Relaxed structures: Pmmn CuTe(001) on Cmc21 Bi2GeO5(100)

7 cells of CuTe(001) on 3 of Bi2GeO5(100), with [210] along [01-1]; the film is strained by +1.8% and −2.9% in the plane and +0.5% along its normal. The learned potential PET-MAD placed the film on the substrate, for up to three pairs of terminations. DFT then relaxed up to 6 Å on each side of the interface, with the rest of the substrate held and the rest of the film rigid, and the same atoms of each slab alone.

The interface (36 Bi, 28 Cu, 18 Ge, 90 O and 28 Te atoms), relaxed in r2SCAN+rVV10:
200
Lattice="5.356 5.4836 0 -10.712 5.4836 0 0 0 50.4" pbc="T T F"
O -0.868 0.635 6.992
O -8.902 4.865 6.99
O -3.546 4.865 6.99
O 1.81 4.865 6.99
O -6.224 6.119 6.992
O -0.868 6.119 6.992
Bi -5.386 4.469 7.879
Bi -0.03 4.469 7.879
Bi -8.064 6.511 7.884
Bi -2.708 6.511 7.884
Bi 2.648 6.511 7.884
Bi -5.386 9.953 7.879
O -7.3 5.013 9.368
O -1.944 5.014 9.368
O 3.412 5.014 9.368
O -9.979 5.96 9.371
O -4.623 5.96 9.371
O 0.733 5.96 9.371
O -1.409 2.351 10.203
O -4.087 3.139 10.2
O 1.269 3.139 10.2
O -6.765 7.835 10.203
O -1.409 7.835 10.203
O -4.087 8.623 10.2
Ge 0.226 1.696 10.49
Ge -2.452 3.795 10.488
Ge 2.904 3.795 10.488
Ge -5.13 7.179 10.49
Ge 0.226 7.18 10.49
Ge -2.452 9.279 10.488
O 0.362 1.156 12.137
O -7.672 4.335 12.135
O -2.316 4.335 12.135
O 3.04 4.336 12.135
O -4.994 6.64 12.137
O 0.362 6.64 12.137
Bi -5.339 4.258 13.135
Bi 0.017 4.258 13.135
Bi -8.017 6.71 13.135
Bi -2.661 6.71 13.135
Bi 2.695 6.71 13.135
Bi -5.339 9.741 13.135
O -3.895 2.69 14.434
O 1.461 2.69 14.434
O -1.217 2.794 14.434
O -9.251 5.431 14.405
O -3.895 5.431 14.405
O 1.461 5.431 14.405
O -6.573 5.536 14.405
O -1.217 5.536 14.405
O 4.139 5.536 14.405
O -3.895 8.173 14.434
O -6.573 8.278 14.434
O -1.217 8.278 14.434
Bi 0.017 1.516 15.704
Bi -2.661 3.968 15.704
Bi 2.695 3.968 15.704
Bi -5.339 6.999 15.704
Bi 0.017 6.999 15.704
Bi -2.661 9.452 15.704
O -2.226 1.806 16.817
O -4.904 3.678 16.817
O 0.452 3.678 16.817
O -7.582 7.29 16.817
O -2.226 7.29 16.817
O -4.904 9.161 16.817
Ge -5.19 4.457 18.337
Ge 0.166 4.457 18.337
O -6.902 4.992 18.337
O -1.546 4.992 18.337
O 3.81 4.992 18.337
O -9.58 5.975 18.337
O -4.224 5.975 18.337
O 1.132 5.975 18.337
Ge -7.868 6.511 18.337
Ge -2.512 6.511 18.337
Ge 2.844 6.511 18.337
Ge -5.19 9.94 18.337
O -2.226 1.806 19.857
O -4.904 3.678 19.857
O 0.452 3.678 19.857
O -7.582 7.29 19.857
O -2.226 7.29 19.857
O -4.904 9.161 19.857
Bi 0.017 1.516 20.97
Bi -2.661 3.968 20.97
Bi 2.695 3.968 20.97
Bi -5.339 6.999 20.97
Bi 0.017 6.999 20.97
Bi -2.661 9.452 20.97
O -3.895 2.69 22.24
O 1.461 2.69 22.24
O -1.217 2.794 22.24
O -3.895 8.173 22.24
O -6.573 8.278 22.24
O -1.217 8.278 22.24
O -9.251 5.431 22.27
O -3.895 5.431 22.27
O 1.461 5.431 22.27
O -6.573 5.536 22.27
O -1.217 5.536 22.27
O 4.139 5.536 22.27
Bi -5.339 4.258 23.54
Bi 0.017 4.258 23.54
Bi -8.017 6.71 23.54
Bi -2.661 6.71 23.54
Bi 2.695 6.71 23.54
Bi -5.339 9.741 23.54
O 0.324 1.193 24.513
O -7.718 4.303 24.507
O -2.357 4.287 24.496
O 2.996 4.307 24.519
O -5.045 6.671 24.494
O 0.321 6.668 24.51
Ge 0.221 1.686 26.179
Ge -2.455 3.808 26.165
Ge 2.887 3.801 26.179
Ge -5.15 7.16 26.158
Ge 0.219 7.171 26.171
Ge -2.463 9.286 26.168
O -1.398 2.374 26.493
O -4.075 3.122 26.479
O 1.273 3.119 26.503
O -6.762 7.852 26.482
O -1.399 7.858 26.481
O -4.079 8.588 26.476
O -7.261 5.037 27.244
O -1.91 5.086 27.199
O -9.946 5.913 27.24
O -4.613 5.906 27.222
O 0.786 5.935 27.244
O 3.429 5.03 27.272
Bi -2.769 6.537 28.727
Bi -5.386 9.909 28.743
Bi -5.374 4.389 28.758
Bi -0.053 4.531 28.787
Bi -8.04 6.486 28.793
Bi 2.675 6.55 28.774
O -3.46 4.766 29.524
O -0.855 6.276 29.52
O -0.802 0.639 29.593
O -8.846 4.766 29.559
O -6.157 6.083 29.619
O 1.812 4.911 29.656
Te -5.089 2.74 32.529
Te -1.271 1.96 32.557
Te 3.335 4.288 32.552
Te -0.505 5.053 32.579
Te -4.325 5.877 32.58
Te -8.153 6.656 32.573
Te -3.565 8.98 32.55
Cu 0.641 1.509 34.247
Cu -3.191 2.312 34.244
Cu 1.423 4.722 34.242
Cu -6.246 6.242 34.25
Cu -1.639 8.6 34.238
Cu -2.412 5.484 34.253
Cu -5.47 9.418 34.252
Cu -0.889 3.491 34.723
Cu -4.705 4.278 34.723
Cu 3.707 5.863 34.748
Cu -0.118 6.663 34.739
Cu -3.94 7.463 34.73
Cu -7.759 8.243 34.715
Cu -8.543 5.029 34.752
Te 1.034 3.116 36.392
Te -2.79 3.913 36.41
Te -6.606 4.7 36.414
Te -10.444 5.479 36.434
Te 1.786 6.251 36.425
Te -2.038 7.022 36.418
Te -5.867 7.806 36.409
Te -1.264 1.945 39.735
Te -5.09 2.728 39.735
Te 3.326 4.295 39.735
Te -0.499 5.078 39.735
Te -4.325 5.862 39.735
Te -8.151 6.645 39.735
Te -3.56 8.995 39.735
Cu 0.652 1.561 41.422
Cu -3.174 2.345 41.422
Cu 1.417 4.695 41.422
Cu -2.408 5.478 41.422
Cu -6.234 6.262 41.422
Cu -1.643 8.612 41.422
Cu -5.469 9.395 41.422
Cu -0.882 3.515 41.897
Cu -4.708 4.298 41.897
Cu -8.534 5.081 41.897
Cu 3.709 5.865 41.897
Cu -0.117 6.648 41.897
Cu -3.943 7.432 41.897
Cu -7.769 8.215 41.897
Te 1.027 3.117 43.593
Te -2.799 3.9 43.593
Te -6.625 4.684 43.593
Te -10.45 5.467 43.593
Te 1.792 6.25 43.593
Te -2.034 7.034 43.593
Te -5.859 7.817 43.593

The strained slab of Pmmn CuTe(001) alone (28 Cu and 28 Te atoms), relaxed in r2SCAN+rVV10:
56
Lattice="5.356 5.4836 0 -10.712 5.4836 0 0 0 24" pbc="T T F"
Te -1.266 1.944 6.499
Te -5.091 2.729 6.494
Te 3.325 4.298 6.498
Te -0.501 5.077 6.494
Te -4.329 5.865 6.493
Te -8.153 6.651 6.499
Te -3.562 9.002 6.494
Cu 0.647 1.558 8.186
Cu -3.178 2.341 8.183
Cu 1.41 4.685 8.183
Cu -2.416 5.467 8.178
Cu -6.24 6.257 8.183
Cu -1.648 8.609 8.179
Cu -5.473 9.392 8.183
Cu -0.884 3.515 8.668
Cu -4.71 4.299 8.661
Cu -8.536 5.082 8.667
Cu 3.703 5.861 8.671
Cu -0.121 6.644 8.658
Cu -3.943 7.431 8.659
Cu -7.767 8.217 8.672
Te 1.029 3.123 10.348
Te -2.8 3.906 10.343
Te -6.622 4.687 10.342
Te -10.449 5.472 10.346
Te 1.786 6.257 10.343
Te -2.032 7.04 10.338
Te -5.849 7.823 10.344
Te -1.269 1.951 13.57
Te -5.095 2.734 13.57
Te 3.321 4.301 13.57
Te -0.504 5.084 13.57
Te -4.33 5.868 13.57
Te -8.156 6.651 13.57
Te -3.565 9.001 13.57
Cu 0.647 1.567 15.258
Cu -3.178 2.35 15.258
Cu 1.412 4.701 15.258
Cu -2.413 5.484 15.258
Cu -6.239 6.267 15.258
Cu -1.648 8.618 15.258
Cu -5.474 9.401 15.258
Cu -0.887 3.521 15.732
Cu -4.713 4.304 15.732
Cu -8.538 5.087 15.732
Cu 3.704 5.871 15.732
Cu -0.122 6.654 15.732
Cu -3.948 7.438 15.732
Cu -7.773 8.221 15.732
Te 1.022 3.123 17.428
Te -2.804 3.906 17.428
Te -6.629 4.689 17.428
Te -10.455 5.473 17.428
Te 1.787 6.256 17.428
Te -2.039 7.04 17.428
Te -5.864 7.823 17.428
